Relaxed structures from a DFT study of these cases:
- a single Cu adatom on TiN(111), with a full layer of F in the places of the next N
- a 2-atom Cu cluster on TiN(111), with a full layer of F in the places of the next N
- a 3-atom Cu cluster on TiN(111), with a full layer of F in the places of the next N
- a 4-atom Cu cluster on TiN(111), with a full layer of F in the places of the next N
- a 5-atom Cu cluster on TiN(111), with a full layer of F in the places of the next N
- a 6-atom Cu cluster on TiN(111), with a full layer of F in the places of the next N

They can include metastable forms and reference structures, such as a clean host or a free molecule. Learned potentials proposed many of the starting structures, and made any amorphous part.

A slab (Cu5F12N36O12Ti48), relaxed in PBEsol with the first 48 atoms held:
113
Lattice="10.3475 0 0 -5.1737 8.9612 0 0 0 27.9" pbc="T T F"
O 1.725 0 2
O 6.898 0 2
O -0.862 1.494 2
O 4.311 1.494 2
O 1.725 2.987 2
O 6.898 2.987 2
O -0.862 4.481 2
O 4.311 4.481 2
O -3.449 5.974 2
O 1.725 5.974 2
O -0.862 7.468 2
O 4.311 7.468 2
Ti 3.449 0 2.95
Ti 8.623 0 2.95
Ti 0.862 1.494 2.95
Ti 6.036 1.494 2.95
Ti -1.725 2.987 2.95
Ti 3.449 2.987 2.95
Ti 0.862 4.481 2.95
Ti 6.036 4.481 2.95
Ti -1.725 5.974 2.95
Ti 3.449 5.974 2.95
Ti -4.312 7.468 2.95
Ti 0.862 7.468 2.95
N 0 0 4.17
N 5.174 0 4.17
N 2.587 1.494 4.17
N 7.761 1.494 4.17
N 0 2.987 4.17
N 5.174 2.987 4.17
N -2.587 4.481 4.17
N 2.587 4.481 4.17
N 0 5.974 4.17
N 5.174 5.974 4.17
N -2.587 7.468 4.17
N 2.587 7.468 4.17
Ti 1.725 0 5.389
Ti 6.898 0 5.389
Ti -0.862 1.494 5.389
Ti 4.311 1.494 5.389
Ti 1.725 2.987 5.389
Ti 6.898 2.987 5.389
Ti -0.862 4.481 5.389
Ti 4.311 4.481 5.389
Ti -3.449 5.974 5.389
Ti 1.725 5.974 5.389
Ti -0.862 7.468 5.389
Ti 4.311 7.468 5.389
N 3.45 0.002 6.612
N 0.862 1.494 6.611
N 6.035 1.491 6.613
N -1.725 2.986 6.61
N 3.448 2.988 6.614
N 0.861 4.481 6.612
N 6.036 4.481 6.611
N -1.725 5.974 6.615
N 3.449 5.975 6.611
N -4.31 7.469 6.613
N 0.862 7.468 6.611
N 3.45 8.96 6.614
Ti 2.586 1.495 7.848
Ti 7.761 1.492 7.847
Ti -0.004 2.988 7.848
Ti 5.174 2.986 7.847
Ti 7.761 4.474 7.849
Ti -0.001 5.976 7.847
Ti 5.173 5.974 7.844
Ti -2.583 7.47 7.85
Ti 0.002 0 7.851
Ti 2.585 4.486 7.85
Ti 2.586 7.466 7.85
Ti -0.003 8.958 7.851
N 6.899 2.987 9.046
N 6.897 5.973 9.049
N 4.311 7.466 9.046
N 1.723 0 9.05
N -0.862 1.495 9.055
N 4.314 1.491 9.052
N 1.722 2.99 9.051
N -0.862 4.482 9.052
N 4.31 4.481 9.051
N 1.723 5.975 9.054
N -0.86 7.467 9.061
N 1.722 8.96 9.058
Ti 3.43 0.002 10.113
Ti 0.863 1.492 10.128
Ti 6.047 1.516 10.116
Ti -1.726 2.989 10.126
Ti 3.451 2.982 10.123
Ti 0.866 4.469 10.119
Ti 6.033 4.476 10.123
Ti -1.739 5.973 10.118
Ti 3.451 5.976 10.124
Ti 0.875 7.462 10.118
Ti 6.03 7.468 10.123
Ti 3.456 8.959 10.125
F 0.003 0 11.388
F 2.595 1.483 11.394
F 7.758 1.491 11.385
F 0 2.992 11.391
F 5.172 2.982 11.391
F -2.587 4.488 11.39
F 2.581 4.482 11.385
F 5.172 5.97 11.38
F -2.579 7.47 11.389
F 2.578 7.467 11.393
F 5.165 0.005 11.486
F 0 5.978 11.496
Cu -0.093 6.263 13.522
Cu -0.332 8.7 13.485
Cu 4.285 0.778 15.461
Cu -0.455 7.494 15.469
Cu -0.019 5.257 15.591

A slab (Cu5F12N36O12Ti48, net moment 0.3 μB), relaxed in RPBE with the first 48 atoms held:
113
Lattice="10.3475 0 0 -5.1737 8.9612 0 0 0 27.9" pbc="T T F"
O 1.725 0 2
O 6.898 0 2
O -0.862 1.494 2
O 4.311 1.494 2
O 1.725 2.987 2
O 6.898 2.987 2
O -0.862 4.481 2
O 4.311 4.481 2
O -3.449 5.974 2
O 1.725 5.974 2
O -0.862 7.468 2
O 4.311 7.468 2
Ti 3.449 0 2.95
Ti 8.623 0 2.95
Ti 0.862 1.494 2.95
Ti 6.036 1.494 2.95
Ti -1.725 2.987 2.95
Ti 3.449 2.987 2.95
Ti 0.862 4.481 2.95
Ti 6.036 4.481 2.95
Ti -1.725 5.974 2.95
Ti 3.449 5.974 2.95
Ti -4.312 7.468 2.95
Ti 0.862 7.468 2.95
N 0 0 4.17
N 5.174 0 4.17
N 2.587 1.494 4.17
N 7.761 1.494 4.17
N 0 2.987 4.17
N 5.174 2.987 4.17
N -2.587 4.481 4.17
N 2.587 4.481 4.17
N 0 5.974 4.17
N 5.174 5.974 4.17
N -2.587 7.468 4.17
N 2.587 7.468 4.17
Ti 1.725 0 5.389
Ti 6.898 0 5.389
Ti -0.862 1.494 5.389
Ti 4.311 1.494 5.389
Ti 1.725 2.987 5.389
Ti 6.898 2.987 5.389
Ti -0.862 4.481 5.389
Ti 4.311 4.481 5.389
Ti -3.449 5.974 5.389
Ti 1.725 5.974 5.389
Ti -0.862 7.468 5.389
Ti 4.311 7.468 5.389
N 3.448 0.004 6.658
N 0.866 1.494 6.658
N 6.036 1.494 6.669
N -1.725 2.99 6.658
N 3.447 2.984 6.659
N 0.862 4.481 6.669
N 6.04 4.481 6.658
N -1.726 5.971 6.659
N 3.448 5.978 6.658
N -4.312 7.468 6.668
N 0.865 7.469 6.658
N 3.447 8.959 6.659
Ti -0.005 0.013 7.917
Ti 2.586 1.493 7.932
Ti 7.773 1.497 7.924
Ti -0.006 2.976 7.921
Ti 5.169 3 7.919
Ti 2.6 4.483 7.918
Ti 7.758 4.478 7.925
Ti -0.004 5.986 7.924
Ti 5.168 5.965 7.924
Ti -2.573 7.47 7.917
Ti 2.586 7.464 7.925
Ti -0.007 8.951 7.921
N -0.862 1.494 9.099
N 4.312 4.482 9.096
N -0.862 7.468 9.099
N 1.731 0.011 9.176
N 4.298 1.499 9.188
N 1.735 2.978 9.188
N 6.906 2.998 9.178
N -0.869 4.48 9.185
N 1.73 5.986 9.178
N 6.9 5.959 9.185
N 4.297 7.462 9.185
N 1.728 8.955 9.186
Ti 8.658 0.055 10.276
Ti 0.798 1.488 10.276
Ti 6.038 1.502 10.272
Ti 8.652 2.931 10.277
Ti 3.485 3.048 10.286
Ti 0.868 4.486 10.272
Ti 5.971 4.468 10.281
Ti 3.471 5.912 10.281
Ti -1.695 6.032 10.276
Ti -4.307 7.476 10.265
Ti 0.798 7.465 10.277
Ti -1.697 8.903 10.276
F 2.588 1.496 11.515
F 7.757 4.478 11.518
F 2.586 7.464 11.518
F 5.183 0.02 11.609
F 7.739 1.494 11.618
F 0.013 3.005 11.609
F 0.011 5.956 11.618
F 5.184 5.992 11.605
F -2.605 7.467 11.616
F 5.182 8.945 11.616
F 5.188 2.965 11.709
F 2.56 4.482 11.709
Cu 4.93 3.138 14.14
Cu 2.838 4.346 14.14
Cu 4.921 5.538 14.815
Cu 2.891 2.022 15.001
Cu 3.941 3.84 16.191

A slab (Cu5F12N36O12Ti48), relaxed in PBEsol with the first 48 atoms held:
113
Lattice="10.3475 0 0 -5.1737 8.9612 0 0 0 27.9" pbc="T T F"
O 1.725 0 2
O 6.898 0 2
O -0.862 1.494 2
O 4.311 1.494 2
O 1.725 2.987 2
O 6.898 2.987 2
O -0.862 4.481 2
O 4.311 4.481 2
O -3.449 5.974 2
O 1.725 5.974 2
O -0.862 7.468 2
O 4.311 7.468 2
Ti 3.449 0 2.95
Ti 8.623 0 2.95
Ti 0.862 1.494 2.95
Ti 6.036 1.494 2.95
Ti -1.725 2.987 2.95
Ti 3.449 2.987 2.95
Ti 0.862 4.481 2.95
Ti 6.036 4.481 2.95
Ti -1.725 5.974 2.95
Ti 3.449 5.974 2.95
Ti -4.312 7.468 2.95
Ti 0.862 7.468 2.95
N 0 0 4.17
N 5.174 0 4.17
N 2.587 1.494 4.17
N 7.761 1.494 4.17
N 0 2.987 4.17
N 5.174 2.987 4.17
N -2.587 4.481 4.17
N 2.587 4.481 4.17
N 0 5.974 4.17
N 5.174 5.974 4.17
N -2.587 7.468 4.17
N 2.587 7.468 4.17
Ti 1.725 0 5.389
Ti 6.898 0 5.389
Ti -0.862 1.494 5.389
Ti 4.311 1.494 5.389
Ti 1.725 2.987 5.389
Ti 6.898 2.987 5.389
Ti -0.862 4.481 5.389
Ti 4.311 4.481 5.389
Ti -3.449 5.974 5.389
Ti 1.725 5.974 5.389
Ti -0.862 7.468 5.389
Ti 4.311 7.468 5.389
N 3.447 0.001 6.611
N 0.864 1.492 6.611
N 6.035 1.494 6.616
N -1.724 2.988 6.612
N 3.449 2.986 6.614
N 0.864 4.48 6.616
N 6.037 4.48 6.613
N -1.726 5.972 6.612
N 3.448 5.975 6.613
N 0.863 7.469 6.612
N 6.035 7.465 6.616
N 3.447 8.959 6.612
Ti 10.342 0.005 7.847
Ti 2.586 1.493 7.847
Ti 7.768 1.495 7.846
Ti 0 2.98 7.849
Ti 7.76 4.478 7.85
Ti -0.002 5.982 7.846
Ti -2.58 7.465 7.847
Ti 2.585 7.465 7.85
Ti -0.006 8.958 7.849
Ti 5.169 2.997 7.854
Ti 2.598 4.481 7.853
Ti 5.168 5.963 7.852
N -0.863 1.494 9.027
N 4.311 4.48 9.047
N -0.862 7.468 9.027
N 1.729 0.007 9.054
N 4.307 1.499 9.066
N 1.732 2.986 9.066
N 6.898 2.99 9.061
N -0.869 4.479 9.055
N 1.727 5.976 9.061
N 6.896 5.967 9.062
N 4.306 7.462 9.062
N 1.727 8.955 9.056
Ti 8.638 0.023 10.125
Ti 0.835 1.492 10.125
Ti 6.048 1.478 10.12
Ti 3.452 2.991 10.126
Ti 8.632 2.961 10.125
Ti 0.842 4.484 10.119
Ti 6.026 4.481 10.126
Ti -1.712 5.999 10.126
Ti 3.454 5.966 10.126
Ti -4.304 7.481 10.115
Ti 0.835 7.463 10.125
Ti -1.711 8.937 10.125
F 5.179 0.002 11.395
F 2.587 1.493 11.365
F 7.755 1.489 11.401
F -0.001 2.993 11.394
F 7.758 4.478 11.366
F -0.001 5.968 11.401
F 5.191 6.004 11.443
F -2.591 7.467 11.396
F 2.586 7.464 11.366
F -5.172 8.958 11.396
F 5.217 2.942 11.511
F 2.527 4.495 11.51
Cu 4.933 3.218 13.552
Cu 2.905 4.389 13.552
Cu 4.974 5.631 13.73
Cu 3.084 2.356 14.778
Cu 4.213 4.312 15.467

A slab (Cu6F12N36O12Ti48), relaxed in r2SCAN+rVV10 with the first 48 atoms held:
114
Lattice="10.3475 0 0 -5.1737 8.9612 0 0 0 27.9" pbc="T T F"
O 1.725 0 2
O 6.898 0 2
O -0.862 1.494 2
O 4.311 1.494 2
O 1.725 2.987 2
O 6.898 2.987 2
O -0.862 4.481 2
O 4.311 4.481 2
O -3.449 5.974 2
O 1.725 5.974 2
O -0.862 7.468 2
O 4.311 7.468 2
Ti 3.449 0 2.95
Ti 8.623 0 2.95
Ti 0.862 1.494 2.95
Ti 6.036 1.494 2.95
Ti -1.725 2.987 2.95
Ti 3.449 2.987 2.95
Ti 0.862 4.481 2.95
Ti 6.036 4.481 2.95
Ti -1.725 5.974 2.95
Ti 3.449 5.974 2.95
Ti -4.312 7.468 2.95
Ti 0.862 7.468 2.95
N 0 0 4.17
N 5.174 0 4.17
N 2.587 1.494 4.17
N 7.761 1.494 4.17
N 0 2.987 4.17
N 5.174 2.987 4.17
N -2.587 4.481 4.17
N 2.587 4.481 4.17
N 0 5.974 4.17
N 5.174 5.974 4.17
N -2.587 7.468 4.17
N 2.587 7.468 4.17
Ti 1.725 0 5.389
Ti 6.898 0 5.389
Ti -0.862 1.494 5.389
Ti 4.311 1.494 5.389
Ti 1.725 2.987 5.389
Ti 6.898 2.987 5.389
Ti -0.862 4.481 5.389
Ti 4.311 4.481 5.389
Ti -3.449 5.974 5.389
Ti 1.725 5.974 5.389
Ti -0.862 7.468 5.389
Ti 4.311 7.468 5.389
N 3.451 0.004 6.635
N 8.63 0.001 6.626
N 0.862 1.492 6.619
N 6.034 1.498 6.623
N -1.722 2.991 6.635
N 3.454 2.988 6.625
N 0.861 4.486 6.624
N 6.036 4.481 6.618
N -1.719 5.975 6.625
N 3.452 5.978 6.635
N -4.314 7.474 6.626
N 0.862 7.468 6.618
Ti 0.009 0.011 7.876
Ti 2.573 1.504 7.87
Ti 7.755 1.483 7.866
Ti 0.016 2.981 7.869
Ti 5.181 2.999 7.869
Ti 2.58 4.47 7.868
Ti 7.748 4.492 7.873
Ti 0.008 5.986 7.869
Ti 5.19 5.971 7.871
Ti -2.594 7.458 7.868
Ti 2.575 7.479 7.869
Ti 0.016 8.957 7.871
N 1.727 2.993 9.015
N 6.9 5.965 9.018
N 1.714 8.959 9.015
N 1.708 0.004 9.11
N -0.849 1.482 9.108
N 4.32 1.506 9.116
N 6.885 2.992 9.096
N -0.856 4.491 9.117
N 4.323 4.473 9.099
N 1.709 5.979 9.095
N -0.851 7.459 9.098
N 4.322 7.48 9.129
Ti 8.527 0.025 10.174
Ti 6.095 1.448 10.183
Ti 0.909 1.572 10.171
Ti 3.382 3.01 10.181
Ti 8.609 2.968 10.173
Ti 0.917 4.434 10.182
Ti 6.071 4.53 10.179
Ti -1.792 5.996 10.182
Ti 3.431 5.955 10.17
Ti -4.24 7.398 10.18
Ti 0.895 7.519 10.177
Ti -1.732 8.947 10.169
F -0.008 0.021 11.396
F 5.154 0.009 11.441
F -0.018 2.993 11.442
F 5.176 2.992 11.353
F -2.565 4.465 11.441
F 0.003 5.98 11.354
F 2.603 7.458 11.45
F 2.608 1.485 11.45
F 7.78 1.513 11.488
F 2.603 4.505 11.486
F 5.14 5.967 11.453
F -2.546 7.495 11.503
Cu 5.269 8.783 13.415
Cu -3.04 7.585 14.046
Cu 5.262 6.423 14.062
Cu 1.788 0.922 14.631
Cu 3.47 7.9 14.655
Cu -4.745 8.223 15.591

A slab (Cu6F12N36O12Ti48), relaxed in r2SCAN+rVV10 with the first 48 atoms held:
114
Lattice="10.3475 0 0 -5.1737 8.9612 0 0 0 27.9" pbc="T T F"
O 1.725 0 2
O 6.898 0 2
O -0.862 1.494 2
O 4.311 1.494 2
O 1.725 2.987 2
O 6.898 2.987 2
O -0.862 4.481 2
O 4.311 4.481 2
O -3.449 5.974 2
O 1.725 5.974 2
O -0.862 7.468 2
O 4.311 7.468 2
Ti 3.449 0 2.95
Ti 8.623 0 2.95
Ti 0.862 1.494 2.95
Ti 6.036 1.494 2.95
Ti -1.725 2.987 2.95
Ti 3.449 2.987 2.95
Ti 0.862 4.481 2.95
Ti 6.036 4.481 2.95
Ti -1.725 5.974 2.95
Ti 3.449 5.974 2.95
Ti -4.312 7.468 2.95
Ti 0.862 7.468 2.95
N 0 0 4.17
N 5.174 0 4.17
N 2.587 1.494 4.17
N 7.761 1.494 4.17
N 0 2.987 4.17
N 5.174 2.987 4.17
N -2.587 4.481 4.17
N 2.587 4.481 4.17
N 0 5.974 4.17
N 5.174 5.974 4.17
N -2.587 7.468 4.17
N 2.587 7.468 4.17
Ti 1.725 0 5.389
Ti 6.898 0 5.389
Ti -0.862 1.494 5.389
Ti 4.311 1.494 5.389
Ti 1.725 2.987 5.389
Ti 6.898 2.987 5.389
Ti -0.862 4.481 5.389
Ti 4.311 4.481 5.389
Ti -3.449 5.974 5.389
Ti 1.725 5.974 5.389
Ti -0.862 7.468 5.389
Ti 4.311 7.468 5.389
N 3.449 0.003 6.624
N 0.864 1.495 6.623
N 6.035 1.494 6.629
N -1.725 2.99 6.623
N 3.449 2.986 6.624
N 0.863 4.48 6.629
N 6.038 4.481 6.623
N -1.726 5.973 6.624
N 3.449 5.976 6.623
N -4.312 7.468 6.629
N 0.865 7.468 6.623
N 3.449 8.96 6.624
Ti -0.003 0.01 7.874
Ti 2.586 1.493 7.871
Ti 7.769 1.494 7.87
Ti -0.004 2.98 7.875
Ti 5.17 2.996 7.877
Ti 2.596 4.482 7.876
Ti 7.759 4.48 7.871
Ti -0.003 5.983 7.87
Ti 5.169 5.966 7.871
Ti -2.578 7.47 7.875
Ti 2.586 7.466 7.871
Ti -0.004 8.954 7.874
N 1.73 0.009 9.085
N -0.863 1.496 9.055
N 4.306 1.493 9.097
N 1.726 2.982 9.095
N 6.897 2.995 9.085
N -0.872 4.479 9.092
N 4.313 4.482 9.058
N -3.445 5.972 9.092
N 1.731 5.977 9.085
N -0.859 7.468 9.055
N 4.307 7.47 9.093
N 1.728 8.952 9.091
Ti 8.637 0.032 10.172
Ti 0.831 1.487 10.173
Ti 6.047 1.494 10.168
Ti 3.465 3.016 10.175
Ti 8.623 2.956 10.169
Ti 0.86 4.489 10.168
Ti 6.008 4.482 10.172
Ti 3.464 5.949 10.173
Ti -1.706 6.004 10.172
Ti -4.305 7.477 10.167
Ti 0.835 7.454 10.169
Ti -1.715 8.93 10.173
F 2.582 1.484 11.372
F 7.752 1.492 11.445
F -0.018 2.997 11.436
F 5.193 2.976 11.419
F -2.586 4.482 11.389
F 2.568 4.492 11.421
F 0.003 5.966 11.443
F 5.189 6.001 11.442
F -2.596 7.465 11.441
F 2.587 7.469 11.388
F 0.017 8.951 11.437
F 5.176 8.952 11.44
Cu 4.758 0.661 14.065
Cu 0.778 2.958 14.068
Cu 4.759 5.257 14.079
Cu 2.751 1.779 14.218
Cu 4.792 2.958 14.227
Cu 2.751 4.137 14.228

A slab (Cu6F12N36O12Ti48), relaxed in r2SCAN+rVV10 with the first 48 atoms held:
114
Lattice="10.3475 0 0 -5.1737 8.9612 0 0 0 27.9" pbc="T T F"
O 1.725 0 2
O 6.898 0 2
O -0.862 1.494 2
O 4.311 1.494 2
O 1.725 2.987 2
O 6.898 2.987 2
O -0.862 4.481 2
O 4.311 4.481 2
O -3.449 5.974 2
O 1.725 5.974 2
O -0.862 7.468 2
O 4.311 7.468 2
Ti 3.449 0 2.95
Ti 8.623 0 2.95
Ti 0.862 1.494 2.95
Ti 6.036 1.494 2.95
Ti -1.725 2.987 2.95
Ti 3.449 2.987 2.95
Ti 0.862 4.481 2.95
Ti 6.036 4.481 2.95
Ti -1.725 5.974 2.95
Ti 3.449 5.974 2.95
Ti -4.312 7.468 2.95
Ti 0.862 7.468 2.95
N 0 0 4.17
N 5.174 0 4.17
N 2.587 1.494 4.17
N 7.761 1.494 4.17
N 0 2.987 4.17
N 5.174 2.987 4.17
N -2.587 4.481 4.17
N 2.587 4.481 4.17
N 0 5.974 4.17
N 5.174 5.974 4.17
N -2.587 7.468 4.17
N 2.587 7.468 4.17
Ti 1.725 0 5.389
Ti 6.898 0 5.389
Ti -0.862 1.494 5.389
Ti 4.311 1.494 5.389
Ti 1.725 2.987 5.389
Ti 6.898 2.987 5.389
Ti -0.862 4.481 5.389
Ti 4.311 4.481 5.389
Ti -3.449 5.974 5.389
Ti 1.725 5.974 5.389
Ti -0.862 7.468 5.389
Ti 4.311 7.468 5.389
N 3.449 0.001 6.623
N 8.623 0.001 6.626
N 0.862 1.495 6.626
N 6.036 1.493 6.622
N -1.723 2.986 6.623
N 3.448 2.988 6.627
N 0.863 4.48 6.624
N 6.035 4.481 6.625
N -1.724 5.975 6.626
N 3.45 5.973 6.623
N -4.312 7.467 6.622
N 0.861 7.468 6.625
Ti 0.002 0.001 7.874
Ti 2.585 1.494 7.879
Ti 7.761 1.494 7.871
Ti 0.001 2.986 7.875
Ti 5.175 2.988 7.874
Ti -2.587 4.479 7.875
Ti 2.586 4.482 7.875
Ti 0.002 5.975 7.874
Ti 5.175 5.973 7.871
Ti -2.587 7.47 7.87
Ti 2.585 7.465 7.874
Ti 0 8.96 7.871
N 6.897 0.002 9.079
N -0.863 1.496 9.084
N 4.312 1.491 9.085
N 1.723 2.988 9.091
N 6.897 2.986 9.073
N -0.861 4.48 9.086
N 4.311 4.484 9.084
N 1.724 5.973 9.078
N 6.896 5.975 9.079
N -0.86 7.467 9.081
N 4.315 7.468 9.08
N -3.448 8.96 9.077
Ti 0.863 1.483 10.174
Ti 6.039 1.5 10.167
Ti 3.456 2.987 10.174
Ti 8.61 2.989 10.168
Ti 0.864 4.488 10.174
Ti 6.041 4.475 10.167
Ti -1.731 5.974 10.166
Ti 3.444 5.982 10.167
Ti -4.308 7.474 10.167
Ti 0.871 7.467 10.167
Ti -1.729 8.957 10.168
Ti 3.448 8.959 10.167
F 5.177 0.001 11.415
F 2.595 1.482 11.41
F 7.76 1.492 11.424
F -0.014 2.985 11.398
F 5.195 2.987 11.438
F -2.587 4.484 11.428
F 2.596 4.492 11.407
F -0.016 5.999 11.437
F 5.175 5.975 11.414
F -2.587 7.464 11.427
F 2.588 7.472 11.428
F 5.16 8.94 11.434
Cu 0.376 5.285 13.989
Cu 0.391 0.694 14.108
Cu 4.364 3.011 14.07
Cu 2.396 1.824 14.218
Cu 0.348 2.994 14.223
Cu 2.385 4.181 14.218

A slab (Cu6F12N36O12Ti48), relaxed in r2SCAN+rVV10 with the first 48 atoms held:
114
Lattice="10.3475 0 0 -5.1737 8.9612 0 0 0 27.9" pbc="T T F"
O 1.725 0 2
O 6.898 0 2
O -0.862 1.494 2
O 4.311 1.494 2
O 1.725 2.987 2
O 6.898 2.987 2
O -0.862 4.481 2
O 4.311 4.481 2
O -3.449 5.974 2
O 1.725 5.974 2
O -0.862 7.468 2
O 4.311 7.468 2
Ti 3.449 0 2.95
Ti 8.623 0 2.95
Ti 0.862 1.494 2.95
Ti 6.036 1.494 2.95
Ti -1.725 2.987 2.95
Ti 3.449 2.987 2.95
Ti 0.862 4.481 2.95
Ti 6.036 4.481 2.95
Ti -1.725 5.974 2.95
Ti 3.449 5.974 2.95
Ti -4.312 7.468 2.95
Ti 0.862 7.468 2.95
N 0 0 4.17
N 5.174 0 4.17
N 2.587 1.494 4.17
N 7.761 1.494 4.17
N 0 2.987 4.17
N 5.174 2.987 4.17
N -2.587 4.481 4.17
N 2.587 4.481 4.17
N 0 5.974 4.17
N 5.174 5.974 4.17
N -2.587 7.468 4.17
N 2.587 7.468 4.17
Ti 1.725 0 5.389
Ti 6.898 0 5.389
Ti -0.862 1.494 5.389
Ti 4.311 1.494 5.389
Ti 1.725 2.987 5.389
Ti 6.898 2.987 5.389
Ti -0.862 4.481 5.389
Ti 4.311 4.481 5.389
Ti -3.449 5.974 5.389
Ti 1.725 5.974 5.389
Ti -0.862 7.468 5.389
Ti 4.311 7.468 5.389
N 8.627 -0.001 6.624
N 0.859 1.488 6.625
N 6.034 1.495 6.623
N -1.725 2.987 6.634
N 3.452 2.987 6.623
N 0.86 4.483 6.622
N 6.034 4.478 6.624
N -1.722 5.973 6.624
N 3.449 5.973 6.634
N -4.314 7.471 6.625
N 0.86 7.465 6.624
N -1.725 8.96 6.634
Ti 5.183 0.001 7.875
Ti 2.58 1.501 7.873
Ti 7.756 1.484 7.873
Ti 0.01 2.986 7.872
Ti 5.172 2.984 7.868
Ti -2.592 4.489 7.877
Ti 2.581 4.472 7.876
Ti -0.001 5.972 7.868
Ti 5.184 5.976 7.874
Ti -2.594 7.459 7.875
Ti 2.583 7.476 7.873
Ti 5.173 8.957 7.877
N 6.889 0 9.026
N 1.728 2.994 9.025
N -3.447 5.968 9.028
N -0.855 1.479 9.107
N 4.319 1.505 9.096
N 6.886 2.986 9.098
N -0.857 4.49 9.097
N 4.317 4.47 9.1
N 1.709 5.972 9.097
N -0.858 7.457 9.1
N 4.321 7.479 9.111
N -3.465 8.958 9.112
Ti 3.454 0.007 10.166
Ti 6.065 1.448 10.178
Ti 0.902 1.564 10.171
Ti -1.725 2.987 10.17
Ti 3.396 2.984 10.177
Ti 0.885 4.432 10.178
Ti 6.065 4.524 10.18
Ti -1.778 5.969 10.178
Ti 3.441 5.975 10.166
Ti 6.075 7.398 10.176
Ti 0.89 7.512 10.178
Ti 3.367 8.96 10.17
F 10.334 0.022 11.406
F 7.772 1.505 11.448
F 5.173 2.987 11.368
F 2.596 4.495 11.445
F 7.771 4.46 11.447
F -0.001 5.974 11.368
F -0.018 8.959 11.447
F 2.597 1.48 11.456
F -0.017 2.981 11.45
F 5.137 5.95 11.465
F -2.549 7.487 11.464
F 2.591 7.451 11.456
Cu -5.075 8.798 13.439
Cu 5.297 6.404 13.992
Cu -3.013 7.574 13.976
Cu 1.817 0.885 14.648
Cu 3.517 7.851 14.676
Cu -4.677 8.137 15.573

A slab (Cu6F12N36O12Ti48), relaxed in r2SCAN+rVV10 with the first 48 atoms held:
114
Lattice="10.3475 0 0 -5.1737 8.9612 0 0 0 27.9" pbc="T T F"
O 1.725 0 2
O 6.898 0 2
O -0.862 1.494 2
O 4.311 1.494 2
O 1.725 2.987 2
O 6.898 2.987 2
O -0.862 4.481 2
O 4.311 4.481 2
O -3.449 5.974 2
O 1.725 5.974 2
O -0.862 7.468 2
O 4.311 7.468 2
Ti 3.449 0 2.95
Ti 8.623 0 2.95
Ti 0.862 1.494 2.95
Ti 6.036 1.494 2.95
Ti -1.725 2.987 2.95
Ti 3.449 2.987 2.95
Ti 0.862 4.481 2.95
Ti 6.036 4.481 2.95
Ti -1.725 5.974 2.95
Ti 3.449 5.974 2.95
Ti -4.312 7.468 2.95
Ti 0.862 7.468 2.95
N 0 0 4.17
N 5.174 0 4.17
N 2.587 1.494 4.17
N 7.761 1.494 4.17
N 0 2.987 4.17
N 5.174 2.987 4.17
N -2.587 4.481 4.17
N 2.587 4.481 4.17
N 0 5.974 4.17
N 5.174 5.974 4.17
N -2.587 7.468 4.17
N 2.587 7.468 4.17
Ti 1.725 0 5.389
Ti 6.898 0 5.389
Ti -0.862 1.494 5.389
Ti 4.311 1.494 5.389
Ti 1.725 2.987 5.389
Ti 6.898 2.987 5.389
Ti -0.862 4.481 5.389
Ti 4.311 4.481 5.389
Ti -3.449 5.974 5.389
Ti 1.725 5.974 5.389
Ti -0.862 7.468 5.389
Ti 4.311 7.468 5.389
N 3.448 0 6.624
N 8.622 0.002 6.622
N 0.865 1.494 6.629
N 6.039 1.495 6.625
N 3.448 2.989 6.624
N 8.622 2.986 6.623
N 0.865 4.482 6.625
N 6.036 4.48 6.629
N -1.725 5.976 6.622
N 3.448 5.972 6.624
N -4.31 7.467 6.625
N 0.863 7.468 6.629
Ti 5.172 0.009 7.873
Ti 2.595 1.497 7.877
Ti 7.761 1.492 7.871
Ti 0.001 2.994 7.872
Ti 5.167 2.982 7.873
Ti -2.579 4.482 7.87
Ti 2.587 4.477 7.872
Ti -0.005 5.971 7.875
Ti 5.17 5.977 7.878
Ti -2.589 7.468 7.868
Ti 2.594 7.47 7.87
Ti 5.171 8.955 7.871
N -0.867 4.481 9.049
N 6.905 0.004 9.085
N 4.31 1.495 9.061
N 9.472 1.493 9.086
N 1.732 2.993 9.099
N 6.901 2.982 9.097
N 4.304 4.481 9.097
N -3.442 5.983 9.086
N 1.729 5.968 9.098
N -0.868 7.463 9.086
N 4.313 7.472 9.05
N -3.444 8.959 9.099
Ti 3.48 0.006 10.164
Ti 0.838 1.499 10.16
Ti 6.011 1.479 10.168
Ti -1.705 3.017 10.173
Ti 3.472 2.97 10.167
Ti 0.817 4.476 10.168
Ti 6.043 4.495 10.167
Ti -1.712 5.944 10.174
Ti 3.472 6.015 10.171
Ti 0.863 7.476 10.17
Ti 6.005 7.465 10.172
Ti 3.462 8.931 10.174
F 0.009 0.012 11.434
F 7.76 1.495 11.389
F 0.002 2.977 11.449
F 2.568 4.508 11.415
F 7.749 4.478 11.441
F 0.008 5.983 11.433
F 5.18 5.969 11.44
F -2.585 7.471 11.39
F 2.576 7.465 11.443
F 0.005 8.951 11.45
F 2.559 1.462 11.483
F 5.216 2.993 11.461
Cu 2.685 1.73 13.527
Cu 4.79 3.008 13.808
Cu 2.742 4.197 13.768
Cu 1 2.85 14.705
Cu 4.457 0.845 14.773
Cu 3.208 2.701 15.524
